Relaxed structures from a DFT study of HfCl4 adsorbed on α-cristobalite SiO2(101) with 2.4 OSiMe3 and 2.4 OH per nm²

They can include metastable forms and reference structures, such as a clean host or a free molecule. Learned potentials proposed many of the starting structures, and made any amorphous part.

A slab (C12Cl4H48HfO64Si36), relaxed in r2SCAN+rVV10 with the first 40 atoms held:
165
Lattice="12.8567 0 0 -2.0524 12.6918 0 0 0 33" pbc="T T F"
H 7.08 2.814 5
H 3.353 5.987 5
H -0.375 9.16 5
H 8.755 12.333 5
H 1.73 0.184 5.474
H 10.859 3.357 5.474
H 7.132 6.53 5.474
H 3.405 9.703 5.474
O 5.86 1.102 6.332
O 2.133 4.275 6.332
O 11.262 7.448 6.332
O 7.535 10.621 6.332
Si 6.589 2.542 6.355
Si 2.862 5.715 6.355
Si -0.866 8.888 6.355
Si 8.264 12.061 6.355
Si 2.254 0.294 6.843
O 9.267 0.518 6.773
Si 11.383 3.467 6.843
O 5.539 3.691 6.773
Si 7.656 6.64 6.843
O 1.812 6.864 6.773
Si 3.929 9.813 6.843
O 10.941 10.037 6.773
O 0 2.816 6.898
O 9.129 5.989 6.898
O 5.402 9.162 6.898
O 1.675 12.335 6.898
Si 5.232 0.017 7.345
O 2.383 1.84 7.29
Si 1.505 3.19 7.345
O 11.512 5.013 7.29
Si 10.634 6.363 7.345
O 7.785 8.186 7.29
Si 6.907 9.536 7.345
O 4.058 11.358 7.29
O 7.806 2.577 7.414
O 4.078 5.75 7.414
O 0.351 8.923 7.414
O 9.48 12.096 7.414
Si 9.102 1.721 7.834
Si 5.376 4.888 7.849
Si 1.649 8.068 7.832
Si 10.782 11.239 7.844
O 10.409 2.67 7.865
O 6.677 5.85 7.867
O 2.958 9.015 7.867
O -0.773 12.193 7.863
O 5.275 0.643 8.833
O 1.543 3.814 8.842
O 10.658 6.976 8.846
O 6.908 10.155 8.857
O 8.877 1.101 9.299
O 5.19 4.291 9.338
O 1.442 7.443 9.3
O 10.617 10.62 9.321
O 0.576 1.821 10.22
O 9.625 5.008 10.21
Si 4.924 0.176 10.342
Si 1.172 3.318 10.336
Si 10.274 6.482 10.34
O 5.952 8.21 10.29
O 2.271 11.368 10.26
Si 6.593 9.702 10.377
O 11.159 0.558 10.52
O 3.677 6.886 10.629
Si 9.664 1.122 10.705
O 7.387 3.715 10.72
Si 2.159 7.449 10.737
O 0.007 10.12 10.679
Si 5.877 4.27 10.802
Si -1.517 10.643 10.767
O 3.823 1.165 10.97
O 0.047 4.279 10.991
O 9.179 7.467 11.007
O 5.499 10.634 11.133
O 6.266 0.228 11.236
Si 12.599 0.844 11.207
Si 5.149 7.165 11.2
O 9.727 2.624 11.298
O 2.459 3.372 11.296
Si 8.89 4.007 11.253
O 11.578 6.506 11.287
O 2.277 8.95 11.329
O 7.924 9.727 11.281
Si 1.492 10.37 11.265
O 5.947 5.795 11.391
O -1.528 12.138 11.379
O 8.87 0.16 11.717
O 1.311 6.508 11.713
O 10.525 9.638 11.723
O 5.014 3.361 11.799
Si 3.659 2.476 11.908
Si -0.044 5.639 11.869
Si 9.137 8.83 11.877
Si 5.415 12.074 11.9
O 12.436 1.483 12.686
O 5.027 7.866 12.729
H 4.638 8.759 12.704
O 1.486 11.035 12.737
H 12.131 2.393 12.76
O 8.931 4.592 12.754
H 8.283 5.237 13.059
H 7.367 2.259 13.214
O 3.374 2.065 13.416
O -0.248 5.278 13.418
O 8.908 8.513 13.437
H -0.985 8.331 13.531
H 1.714 10.48 13.489
O 5.19 11.89 13.48
H 9.261 11.629 13.626
H 5.76 1.943 13.86
Cl 3.272 5.425 13.916
H 0.721 8.048 13.91
C 6.818 1.957 14.109
H 10.736 10.812 14.144
H 9.84 0.827 14.267
C -0.299 7.97 14.302
H 6.382 10.008 14.325
C 9.711 11.053 14.438
H -0.1 12.226 14.508
H 9.762 6.3 14.644
Si 7.447 0.321 14.716
H 1.018 3.496 14.664
Cl 6.79 6.1 14.665
H 0.356 1.869 14.846
Si -0.613 6.187 14.778
Hf 4.63 7.045 14.811
Cl 3.415 9.113 14.835
Si 8.8 9.471 14.799
H 6.977 2.74 14.856
Si 2.814 1.794 14.954
H 10.346 4.686 15.034
C 9.241 0.567 15.143
H 1.553 12.126 15.113
C 1.134 2.549 15.191
C 10.498 5.75 15.229
H -0.363 8.645 15.159
C 6.98 9.669 15.17
C 0.605 12.652 15.225
H 9.763 11.705 15.311
H 6.632 8.687 15.514
H 7.649 12.399 15.625
H 9.303 1.407 15.841
H 4.147 3.605 16.02
H 1.528 5.7 16.016
H 6.803 10.354 16.001
H 3.404 12.315 16.034
H 4.991 2.061 16.144
C 4.01 2.533 16.176
C 0.464 5.759 16.235
H 10.574 8.426 16.23
C 4.48 12.37 16.2
H 0.227 12.463 16.234
H 0.977 2.736 16.256
H 10.306 5.932 16.287
C 9.517 8.673 16.313
H 4.818 11.37 16.475
H 8.971 7.771 16.592
H 0.157 4.818 16.692
H 0.325 6.546 16.984
H 6.702 0.338 17.056
Cl 4.39 6.705 17.1
H 9.408 9.391 17.132
H 3.612 2.398 17.186

A slab (C12Cl4H48HfO64Si36), relaxed in r2SCAN+rVV10 with the first 40 atoms held:
165
Lattice="12.8567 0 0 -2.0524 12.6918 0 0 0 33" pbc="T T F"
H 7.08 2.814 5
H 3.353 5.987 5
H -0.375 9.16 5
H 8.755 12.333 5
H 1.73 0.184 5.474
H 10.859 3.357 5.474
H 7.132 6.53 5.474
H 3.405 9.703 5.474
O 5.86 1.102 6.332
O 2.133 4.275 6.332
O 11.262 7.448 6.332
O 7.535 10.621 6.332
Si 6.589 2.542 6.355
Si 2.862 5.715 6.355
Si -0.866 8.888 6.355
Si 8.264 12.061 6.355
Si 2.254 0.294 6.843
O 9.267 0.518 6.773
Si 11.383 3.467 6.843
O 5.539 3.691 6.773
Si 7.656 6.64 6.843
O 1.812 6.864 6.773
Si 3.929 9.813 6.843
O 10.941 10.037 6.773
O 0 2.816 6.898
O 9.129 5.989 6.898
O 5.402 9.162 6.898
O 1.675 12.335 6.898
Si 5.232 0.017 7.345
O 2.383 1.84 7.29
Si 1.505 3.19 7.345
O 11.512 5.013 7.29
Si 10.634 6.363 7.345
O 7.785 8.186 7.29
Si 6.907 9.536 7.345
O 4.058 11.358 7.29
O 7.806 2.577 7.414
O 4.078 5.75 7.414
O 0.351 8.923 7.414
O 9.48 12.096 7.414
Si 9.104 1.722 7.831
Si 5.38 4.892 7.846
Si 1.647 8.067 7.833
Si 10.778 11.233 7.85
O 10.412 2.668 7.868
O 6.681 5.848 7.864
O 2.955 9.015 7.865
O -0.778 12.196 7.867
O 5.268 0.629 8.845
O 10.673 6.996 8.831
O 6.939 10.159 8.842
O 1.504 3.814 8.852
O 8.89 1.097 9.298
O 5.218 4.274 9.326
O 1.416 7.453 9.3
O 10.599 10.632 9.338
O 9.685 5.041 10.239
O 5.95 8.189 10.239
O 2.17 11.36 10.209
Si 4.869 0.144 10.338
O 0.529 1.872 10.276
Si 10.302 6.534 10.335
Si 6.56 9.681 10.342
Si 1.168 3.364 10.368
O 3.688 6.9 10.53
O 11.12 0.538 10.627
Si 9.609 1.119 10.733
O 7.442 3.77 10.72
Si 2.194 7.473 10.711
O -0.068 10.07 10.747
Si 5.92 4.303 10.784
Si -1.58 10.619 10.808
O 3.765 1.141 10.971
O 9.204 7.529 10.959
O 5.448 10.66 10.99
O 0.069 4.301 11.107
Si 12.593 0.822 11.19
O 11.635 6.577 11.242
Si 5.125 7.196 11.216
O 6.159 0.176 11.305
O 9.745 2.625 11.305
O 2.488 3.389 11.285
Si 8.941 4.036 11.264
O 2.269 8.975 11.304
O 7.849 9.735 11.3
Si 1.441 10.363 11.262
O 5.918 5.804 11.381
O -1.514 12.148 11.383
O 8.754 0.204 11.726
O 5.081 3.318 11.741
O 1.385 6.518 11.718
O 10.406 9.713 11.803
Si 3.704 2.486 11.866
Si -0.014 5.73 11.892
Si 9.046 8.833 11.908
Si 5.354 12.013 11.879
O 12.472 1.526 12.72
H 12.05 2.404 12.695
O 8.967 4.694 12.738
O 4.956 7.818 12.702
H 4.629 8.719 12.79
O 1.506 10.967 12.757
H 0.841 11.598 13.058
H -0.085 8.599 13.241
O 3.453 2.12 13.411
O 8.754 8.413 13.413
O 5.178 11.648 13.429
H 9.292 4.157 13.469
O -0.238 5.521 13.47
H 6.042 1.893 13.673
H 7.805 1.825 13.77
H 3.898 5.199 13.818
H 11.155 8.28 13.866
Cl 8.688 11.738 13.931
C -0.645 8.283 14.125
C 6.878 1.624 14.318
H 0.923 3.572 14.299
H 5.324 4.303 14.34
H 2.363 7.111 14.277
H 7.308 5.877 14.438
C 4.295 4.558 14.608
H 6.348 9.797 14.57
Cl -0.672 12.395 14.6
Si -0.034 6.633 14.716
Hf 12.094 0.688 14.789
Cl 10.782 2.707 14.81
Si 3.324 2.986 14.828
Si 4.851 12.516 14.823
Si 8.166 8.127 14.939
H 5.707 8.184 14.891
H -0.488 9.05 14.888
H 2.41 12.061 14.876
H 8.922 5.754 15.136
H 6.878 2.289 15.185
C 1.5 3.237 15.16
C 7.978 6.295 15.192
C 1.762 6.849 15.151
C 6.486 8.895 15.167
H 3.364 10.688 15.422
H 1.125 2.273 15.532
H 4.33 5.149 15.526
C 3.276 11.778 15.474
H 2.21 5.976 15.621
H 9.04 0.388 15.944
H 1.838 7.68 15.859
H 1.325 3.946 15.971
H 10.81 5.937 15.994
H 10.341 8.381 16.132
H 9.48 9.918 16.058
C 6.173 12.379 16.128
C 11.882 5.988 16.183
H 7.54 6.113 16.178
C 9.355 8.841 16.183
H 6.345 9.159 16.219
H 5.012 1.836 16.28
C 3.943 2.037 16.297
H 6.6 11.386 16.254
H 3.414 1.09 16.411
H -0.646 4.985 16.461
H 3.088 12.052 16.512
H -0.82 6.643 17.045
Cl 11.946 0.403 17.095
H 5.719 12.667 17.082
H 3.733 2.64 17.187
H 8.963 8.67 17.189

A slab (C12Cl4H48HfO64Si36), relaxed in r2SCAN+rVV10 with the first 40 atoms held:
165
Lattice="12.8567 0 0 -2.0524 12.6918 0 0 0 33" pbc="T T F"
H 7.08 2.814 5
H 3.353 5.987 5
H -0.375 9.16 5
H 8.755 12.333 5
H 1.73 0.184 5.474
H 10.859 3.357 5.474
H 7.132 6.53 5.474
H 3.405 9.703 5.474
O 5.86 1.102 6.332
O 2.133 4.275 6.332
O 11.262 7.448 6.332
O 7.535 10.621 6.332
Si 6.589 2.542 6.355
Si 2.862 5.715 6.355
Si -0.866 8.888 6.355
Si 8.264 12.061 6.355
Si 2.254 0.294 6.843
O 9.267 0.518 6.773
Si 11.383 3.467 6.843
O 5.539 3.691 6.773
Si 7.656 6.64 6.843
O 1.812 6.864 6.773
Si 3.929 9.813 6.843
O 10.941 10.037 6.773
O 0 2.816 6.898
O 9.129 5.989 6.898
O 5.402 9.162 6.898
O 1.675 12.335 6.898
Si 5.232 0.017 7.345
O 2.383 1.84 7.29
Si 1.505 3.19 7.345
O 11.512 5.013 7.29
Si 10.634 6.363 7.345
O 7.785 8.186 7.29
Si 6.907 9.536 7.345
O 4.058 11.358 7.29
O 7.806 2.577 7.414
O 4.078 5.75 7.414
O 0.351 8.923 7.414
O 9.48 12.096 7.414
Si 9.104 1.723 7.835
Si 5.378 4.893 7.841
Si 1.648 8.066 7.834
O 10.413 2.669 7.866
O 6.682 5.846 7.864
O 2.955 9.016 7.864
Si 10.778 11.234 7.85
O -0.778 12.195 7.867
O 5.255 0.63 8.846
O 10.683 6.995 8.831
O 6.945 10.16 8.842
O 1.506 3.795 8.861
O 8.899 1.118 9.311
O 5.193 4.283 9.318
O 1.432 7.441 9.3
O 10.592 10.63 9.337
O 9.769 4.982 10.226
O 5.974 8.156 10.201
O 2.173 11.352 10.213
Si 4.88 0.132 10.343
O 0.589 1.842 10.327
Si 10.347 6.489 10.328
Si 6.577 9.65 10.332
Si 1.21 3.343 10.386
O 3.71 6.893 10.539
O 11.136 0.586 10.629
O 7.463 3.785 10.614
Si 2.213 7.464 10.71
O -0.066 10.062 10.725
Si 9.611 1.123 10.753
Si 5.94 4.294 10.75
Si -1.583 10.597 10.804
O 3.794 1.118 11.022
O 9.216 7.436 10.981
O 5.463 10.606 11.009
O 0.114 4.278 11.132
Si 12.606 0.814 11.227
Si 8.932 4.036 11.244
O 11.678 6.557 11.232
Si 5.155 7.184 11.204
O 6.194 0.148 11.274
O 2.55 3.389 11.275
O 2.277 8.968 11.294
O 7.873 9.673 11.282
Si 1.439 10.35 11.257
O 9.693 2.613 11.378
O 5.951 5.788 11.376
O -1.542 12.111 11.412
O 8.783 0.144 11.708
O 5.146 3.288 11.719
O 1.419 6.505 11.722
O 10.424 9.646 11.778
Si 3.753 2.487 11.883
Si 0.024 5.713 11.902
Si 9.065 8.772 11.893
Si 5.371 11.977 11.873
O 8.895 4.667 12.731
O 5.029 7.826 12.685
O 12.481 1.485 12.763
H 12.06 2.363 12.774
H 4.722 8.735 12.768
O 1.487 10.93 12.759
H 8.52 5.544 12.855
H 0.837 11.566 13.078
H -0.081 8.594 13.24
O 3.522 2.181 13.443
O 8.765 8.318 13.392
O 5.162 11.626 13.422
H 6.45 1.977 13.499
O -0.207 5.528 13.479
H 3.87 5.288 13.622
H 8.159 1.752 13.886
H 11.158 8.271 13.858
Cl 8.704 11.694 13.873
H 5.349 4.472 14.131
C -0.644 8.282 14.123
C 7.142 1.64 14.273
H 2.365 7.174 14.292
H 0.998 3.687 14.377
C 4.328 4.718 14.433
H 7.169 5.907 14.623
H 6.471 9.881 14.635
Si -0.02 6.641 14.725
Cl -0.613 12.456 14.677
H 2.321 12.634 14.662
Hf 12.092 0.608 14.843
Si 3.421 3.136 14.81
Si 4.805 12.555 14.774
Cl 10.917 2.662 14.932
H 5.757 8.283 14.881
H -0.498 9.057 14.88
Si 8.212 8.123 14.95
H 7.061 2.325 15.12
H 8.862 5.688 15.089
H 2.928 11.03 15.061
C 1.611 3.335 15.206
C 1.77 6.898 15.165
C 6.566 8.947 15.188
C 3.069 12.098 15.245
H 4.387 5.375 15.303
C 7.974 6.3 15.251
H 1.257 2.353 15.54
H 2.239 6.039 15.638
H 1.822 7.733 15.871
H 9.693 9.867 15.921
H 1.455 4.011 16.048
H 10.835 5.866 15.971
H 6.964 12.078 15.977
C 9.453 8.826 16.144
H 5.208 2.093 16.232
C -0.957 5.971 16.182
H 10.384 8.262 16.162
H 6.437 9.173 16.249
C 5.906 12.153 16.22
C 4.152 2.34 16.318
H 7.659 6.154 16.288
H 2.882 12.287 16.303
H -0.587 4.985 16.467
H 3.606 1.44 16.601
H 5.602 11.226 16.708
H 7.847 0.267 16.951
H -0.848 6.634 17.045
Cl 11.852 0.136 17.11
H 4.046 3.059 17.137
H 9.029 8.797 17.151

A slab (C12Cl4H48HfO64Si36), relaxed in r2SCAN+rVV10 with the first 40 atoms held:
165
Lattice="12.8567 0 0 -2.0524 12.6918 0 0 0 33" pbc="T T F"
H 7.08 2.814 5
H 3.353 5.987 5
H -0.375 9.16 5
H 8.755 12.333 5
H 1.73 0.184 5.474
H 10.859 3.357 5.474
H 7.132 6.53 5.474
H 3.405 9.703 5.474
O 5.86 1.102 6.332
O 2.133 4.275 6.332
O 11.262 7.448 6.332
O 7.535 10.621 6.332
Si 6.589 2.542 6.355
Si 2.862 5.715 6.355
Si -0.866 8.888 6.355
Si 8.264 12.061 6.355
Si 2.254 0.294 6.843
O 9.267 0.518 6.773
Si 11.383 3.467 6.843
O 5.539 3.691 6.773
Si 7.656 6.64 6.843
O 1.812 6.864 6.773
Si 3.929 9.813 6.843
O 10.941 10.037 6.773
O 0 2.816 6.898
O 9.129 5.989 6.898
O 5.402 9.162 6.898
O 1.675 12.335 6.898
Si 5.232 0.017 7.345
O 2.383 1.84 7.29
Si 1.505 3.19 7.345
O 11.512 5.013 7.29
Si 10.634 6.363 7.345
O 7.785 8.186 7.29
Si 6.907 9.536 7.345
O 4.058 11.358 7.29
O 7.806 2.577 7.414
O 4.078 5.75 7.414
O 0.351 8.923 7.414
O 9.48 12.096 7.414
Si 9.103 1.72 7.835
Si 1.65 8.069 7.835
Si 10.78 11.239 7.841
O 10.409 2.67 7.865
Si 5.376 4.888 7.85
O 6.677 5.849 7.867
O 2.958 9.015 7.865
O -0.772 12.191 7.863
O 5.281 0.648 8.832
O 1.543 3.815 8.841
O 10.655 6.976 8.847
O 6.908 10.139 8.861
O 8.887 1.096 9.3
O 5.189 4.284 9.337
O 1.444 7.465 9.311
O 10.596 10.629 9.319
O 0.584 1.804 10.199
O 9.64 5.001 10.217
O 2.327 11.32 10.226
Si 4.954 0.137 10.329
Si 1.183 3.299 10.331
Si 10.291 6.474 10.344
O 6.007 8.18 10.331
Si 6.621 9.684 10.387
O 11.17 0.553 10.531
O 3.688 6.939 10.617
O 0.014 10.136 10.607
Si 9.671 1.115 10.709
O 7.394 3.721 10.714
Si -1.51 10.638 10.749
Si 5.875 4.248 10.802
Si 2.161 7.466 10.751
O 3.823 1.077 10.991
O 0.07 4.249 11.016
O 9.206 7.454 11.034
O 5.524 10.612 11.142
O 6.29 0.204 11.226
Si 12.615 0.837 11.201
Si 5.155 7.158 11.226
Si 1.482 10.38 11.243
O 9.728 2.617 11.301
O 2.485 3.322 11.273
Si 8.896 4.002 11.257
O 11.612 6.491 11.266
O 7.967 9.733 11.267
O 5.91 5.761 11.416
O 2.236 8.954 11.383
O -1.505 12.131 11.379
O 8.886 0.146 11.718
O 1.342 6.479 11.705
O 10.56 9.627 11.718
O 5.033 3.289 11.775
Si 3.672 2.42 11.893
Si -0.021 5.626 11.871
Si 9.164 8.829 11.885
Si 5.436 12.052 11.904
O 12.488 1.482 12.681
O 1.443 11.013 12.729
H 12.174 2.389 12.762
O 8.935 4.58 12.759
O 5.024 7.829 12.76
H 4.602 8.706 12.77
H 1.067 11.89 12.852
H 8.294 5.23 13.071
H 7.37 2.249 13.237
O 3.365 1.976 13.393
O -0.235 5.282 13.421
O 8.927 8.533 13.445
H -0.99 8.328 13.501
O 5.203 11.875 13.481
H 9.262 11.641 13.61
H 5.754 1.922 13.857
Cl 3.312 5.342 13.871
H 0.719 8.096 13.886
C 6.809 1.937 14.122
H 10.746 10.833 14.119
H 9.824 0.832 14.296
C -0.298 7.987 14.274
H 6.397 10.025 14.381
C 9.725 11.076 14.423
H 1.067 3.533 14.638
H -0.283 12.253 14.612
Si 7.437 0.298 14.726
Cl 6.849 6.12 14.679
H 9.784 6.304 14.655
Si -0.59 6.21 14.773
Hf 4.641 6.952 14.843
Si 8.825 9.493 14.808
Si 2.81 1.776 14.95
H 0.356 1.934 14.88
H 6.954 2.714 14.877
Cl 3.464 9.004 14.934
H 10.379 4.696 15.054
H -0.376 8.671 15.122
H 1.408 12.032 15.087
C 9.226 0.564 15.169
C 1.163 2.598 15.188
C 10.527 5.763 15.24
C 7.016 9.688 15.212
C 0.519 12.644 15.245
H 9.784 11.737 15.289
H 6.666 8.711 15.566
H 7.644 12.403 15.654
H 9.273 1.407 15.866
H 4.29 3.518 15.924
H 1.565 5.724 15.979
H 6.864 10.378 16.043
H 3.384 12.214 15.971
C 4.051 2.477 16.145
H 4.982 1.913 16.163
H 1.034 2.822 16.249
C 0.506 5.802 16.22
H 10.622 8.462 16.228
C 4.448 12.32 16.183
H 10.338 5.952 16.297
C 9.566 8.705 16.317
H 0.199 12.495 16.281
H 4.819 11.335 16.469
H 9.023 7.803 16.602
H 0.199 4.876 16.707
H 6.608 0.292 17.045
H 0.395 6.608 16.952
Cl 4.395 6.472 17.108
H 9.459 9.425 17.135
H 3.626 2.446 17.153

A slab (C12Cl4H48HfO64Si36), relaxed in r2SCAN+rVV10 with the first 40 atoms held:
165
Lattice="12.8567 0 0 -2.0524 12.6918 0 0 0 33" pbc="T T F"
H 7.08 2.814 5
H 3.353 5.987 5
H -0.375 9.16 5
H 8.755 12.333 5
H 1.73 0.184 5.474
H 10.859 3.357 5.474
H 7.132 6.53 5.474
H 3.405 9.703 5.474
O 5.86 1.102 6.332
O 2.133 4.275 6.332
O 11.262 7.448 6.332
O 7.535 10.621 6.332
Si 6.589 2.542 6.355
Si 2.862 5.715 6.355
Si -0.866 8.888 6.355
Si 8.264 12.061 6.355
Si 2.254 0.294 6.843
O 9.267 0.518 6.773
Si 11.383 3.467 6.843
O 5.539 3.691 6.773
Si 7.656 6.64 6.843
O 1.812 6.864 6.773
Si 3.929 9.813 6.843
O 10.941 10.037 6.773
O 0 2.816 6.898
O 9.129 5.989 6.898
O 5.402 9.162 6.898
O 1.675 12.335 6.898
Si 5.232 0.017 7.345
O 2.383 1.84 7.29
Si 1.505 3.19 7.345
O 11.512 5.013 7.29
Si 10.634 6.363 7.345
O 7.785 8.186 7.29
Si 6.907 9.536 7.345
O 4.058 11.358 7.29
O 7.806 2.577 7.414
O 4.078 5.75 7.414
O 0.351 8.923 7.414
O 9.48 12.096 7.414
Si 9.104 1.721 7.84
Si 5.376 4.892 7.845
Si 1.649 8.071 7.834
O 10.41 2.671 7.866
O 6.682 5.843 7.866
O 2.958 9.015 7.865
Si 10.777 11.235 7.854
O -0.774 12.19 7.865
O 5.28 0.64 8.833
O 10.685 6.988 8.833
O 6.966 10.15 8.842
O 1.494 3.789 8.863
O 8.892 1.124 9.321
O 5.167 4.298 9.329
O 1.419 7.487 9.313
O 10.583 10.639 9.343
O 9.63 5.049 10.236
O 5.891 8.205 10.219
O 2.087 11.408 10.198
Si 4.817 0.18 10.307
O 0.458 1.894 10.339
Si 10.258 6.539 10.322
Si 6.513 9.693 10.323
Si 1.11 3.372 10.383
O 3.637 6.941 10.633
O 11.074 0.571 10.722
O 7.372 3.776 10.697
Si 2.143 7.533 10.75
Si 9.572 1.15 10.783
Si 5.86 4.327 10.788
O -0.122 10.081 10.793
Si -1.628 10.663 10.828
O 3.718 1.214 10.872
O 9.138 7.557 10.883
O 5.38 10.705 10.873
O 0.026 4.375 11.055
Si 5.103 7.23 11.245
O 6.081 0.204 11.308
Si 12.543 0.873 11.333
O 2.419 3.426 11.329
Si 8.857 4.065 11.267
O 11.533 6.596 11.305
O 2.216 9.038 11.349
Si 1.383 10.424 11.282
O 9.642 2.656 11.378
O 5.901 5.833 11.386
O 7.75 9.734 11.356
O -1.551 12.175 11.404
O 8.684 0.213 11.745
O 1.294 6.599 11.736
Si 3.648 2.508 11.84
O 5.011 3.373 11.769
O 10.325 9.749 11.805
Si 5.282 12.016 11.818
Si -0.074 5.758 11.898
Si 8.994 8.835 11.872
O 5.031 7.864 12.734
O 8.85 4.689 12.762
O 1.444 11.075 12.766
O 12.481 1.444 12.851
H 8.489 5.572 12.888
H 4.645 8.738 12.851
H 1.084 11.959 12.898
H 12.045 2.288 13.008
H 0.08 8.616 13.175
O 3.434 1.991 13.347
O 5.082 11.564 13.348
O 8.735 8.29 13.352
O -0.257 5.535 13.485
H 7.902 1.964 13.793
H 11.332 8.345 13.839
H 6.198 1.626 14.108
H 2.523 6.877 14.086
C -0.461 8.328 14.078
H 4.185 4.894 14.23
H 7.773 11.439 14.158
H 1.137 3.813 14.403
C 7.211 1.494 14.497
H 6.343 9.605 14.622
Si 0.11 6.664 14.677
Si 5.544 12.376 14.731
H 9.978 0.374 14.761
H 5.471 3.816 14.771
H -0.269 9.103 14.825
Si 3.301 2.654 14.868
C 7.396 12.122 14.923
H 0.928 2.169 14.997
C 4.441 4.126 14.963
H 7.505 5.797 14.963
C 1.943 6.727 14.998
Si 8.323 8.136 14.952
C 1.511 3.084 15.124
H 9.267 5.814 15.056
H 5.861 7.973 15.056
Cl 10.663 3.051 15.216
C 6.596 8.754 15.254
H 7.287 2.043 15.44
C 8.364 6.326 15.388
H 2.303 5.822 15.488
H 9.742 10.083 15.517
H 2.155 7.568 15.666
H 3.258 0.411 15.9
H 3.49 11.655 15.864
H 7.67 11.711 15.895
H 4.408 4.59 15.953
C 9.543 9.108 15.969
H 4.851 1.152 16.098
C 3.78 1.35 16.101
H 1.344 3.478 16.13
H 10.497 8.593 16.075
C 4.552 11.637 16.116
H 11.041 6.085 16.167
C -0.732 6.159 16.254
H 6.499 9.062 16.297
H 4.831 10.599 16.295
H 8.298 6.215 16.475
Cl 10.663 12.672 16.5
H -0.356 5.196 16.6
Hf 11.318 1.744 17.003
H -0.507 6.895 17.031
H 9.145 9.283 16.972
H 4.689 12.192 17.047
H 3.504 1.667 17.111
Cl 9.427 1.006 18.105
Cl -0.435 3.062 18.534

A slab (C12H48O64Si36), relaxed in r2SCAN+rVV10 with the first 40 atoms held:
160
Lattice="12.8567 0 0 -2.0524 12.6918 0 0 0 29" pbc="T T F"
H 7.08 2.814 5
H 3.353 5.987 5
H -0.375 9.16 5
H 8.755 12.333 5
H 1.73 0.184 5.474
H 10.859 3.357 5.474
H 7.132 6.53 5.474
H 3.405 9.703 5.474
O 5.86 1.102 6.332
O 2.133 4.275 6.332
O 11.262 7.448 6.332
O 7.535 10.621 6.332
Si 6.589 2.542 6.355
Si 2.862 5.715 6.355
Si -0.866 8.888 6.355
Si 8.264 12.061 6.355
Si 2.254 0.294 6.843
O 9.267 0.518 6.773
Si 11.383 3.467 6.843
O 5.539 3.691 6.773
Si 7.656 6.64 6.843
O 1.812 6.864 6.773
Si 3.929 9.813 6.843
O 10.941 10.037 6.773
O 0 2.816 6.898
O 9.129 5.989 6.898
O 5.402 9.162 6.898
O 1.675 12.335 6.898
Si 5.232 0.017 7.345
O 2.383 1.84 7.29
Si 1.505 3.19 7.345
O 11.512 5.013 7.29
Si 10.634 6.363 7.345
O 7.785 8.186 7.29
Si 6.907 9.536 7.345
O 4.058 11.358 7.29
O 7.806 2.577 7.414
O 4.078 5.75 7.414
O 0.351 8.923 7.414
O 9.48 12.096 7.414
Si 9.103 1.723 7.839
Si 1.649 8.068 7.835
Si 10.779 11.237 7.847
O 10.412 2.67 7.866
Si 5.376 4.889 7.854
O 6.68 5.844 7.865
O 2.956 9.017 7.866
O -0.773 12.19 7.866
O 5.274 0.654 8.828
O 1.536 3.804 8.846
O 10.683 6.981 8.836
O 6.921 10.147 8.851
O 8.885 1.139 9.324
O 5.185 4.294 9.344
O 1.426 7.469 9.31
O 10.582 10.641 9.333
O 9.577 5.058 10.234
O 2.157 11.411 10.218
Si 4.849 0.203 10.317
O 0.479 1.876 10.259
Si 1.109 3.362 10.341
Si 10.242 6.53 10.321
O 5.891 8.232 10.302
Si 6.526 9.716 10.36
O 11.09 0.59 10.668
O 3.641 6.922 10.652
O -0.079 10.112 10.728
Si 9.594 1.179 10.771
O 7.345 3.751 10.787
Si 5.836 4.322 10.828
Si 2.143 7.506 10.752
Si -1.591 10.668 10.798
O 3.737 1.217 10.9
O -0.002 4.372 10.941
O 9.135 7.558 10.886
O 5.426 10.721 10.993
O 6.135 0.251 11.286
Si 12.56 0.879 11.273
O 2.372 3.409 11.341
Si 8.845 4.077 11.301
O 11.514 6.574 11.311
Si 5.095 7.227 11.293
O 2.229 9.016 11.333
O 7.821 9.774 11.323
Si 1.419 10.411 11.258
O 9.664 2.683 11.373
O 5.901 5.834 11.406
O -1.542 12.177 11.389
O 1.272 6.585 11.736
O 8.738 0.246 11.759
O 4.946 3.4 11.808
Si -0.084 5.713 11.848
Si 9.044 8.855 11.847
O 10.405 9.725 11.78
Si 3.6 2.505 11.876
Si 5.32 12.082 11.867
O 12.503 1.486 12.777
O 8.885 4.716 12.792
O 4.994 7.83 12.796
O 1.454 11.021 12.76
H 12.123 2.361 12.902
H 8.534 5.603 12.919
H 4.614 8.707 12.909
H 1.006 11.856 12.922
O 3.33 1.989 13.366
H 7.477 2.156 13.425
O -0.26 5.339 13.4
O 8.797 8.341 13.35
O 5.098 11.761 13.426
H 0.209 8.473 13.641
H 5.789 1.875 13.846
H 11.378 8.069 13.959
C 6.81 1.808 14.218
H 9.292 11.308 14.168
H 0.998 3.524 14.342
H 2.437 6.673 14.289
C -0.469 8.022 14.371
H 6.344 9.979 14.396
H -0.569 12.388 14.425
H 9.729 0.48 14.51
Si 7.298 0.092 14.743
H 10.662 10.329 14.689
Si 0.046 6.272 14.755
Si 2.702 1.79 14.887
Si 8.591 9.019 14.86
C 9.62 10.573 14.907
H 6.912 2.513 15.047
H 6.246 8.343 15.047
H 0.273 2.136 15.146
C 1.149 2.785 15.128
C 1.87 6.286 15.139
C 6.776 9.295 15.127
H 1.041 11.989 15.064
C 0.209 12.69 15.134
C 9.062 0.183 15.323
H -0.435 8.648 15.267
H 2.268 5.303 15.39
H 7.374 11.936 15.736
H 3.116 12.014 15.748
H 10.851 5.421 15.818
H 4.272 3.394 15.92
H 9.587 11.056 15.887
H 8.72 6.819 15.98
H 2.061 6.949 15.988
H 9.14 0.944 16.105
H 4.866 1.747 16.133
C 3.97 2.363 16.124
H 1.2 3.315 16.081
C 11.896 5.511 16.12
H 10.257 7.677 16.13
C 9.176 7.801 16.134
H 6.592 9.701 16.125
C 4.161 12.046 16.061
H -0.227 12.579 16.132
H 4.475 11.019 16.263
H -0.6 4.509 16.355
H -0.923 6.107 17.035
H 4.219 12.606 16.997
H 3.534 2.338 17.127
H 8.882 8.143 17.13
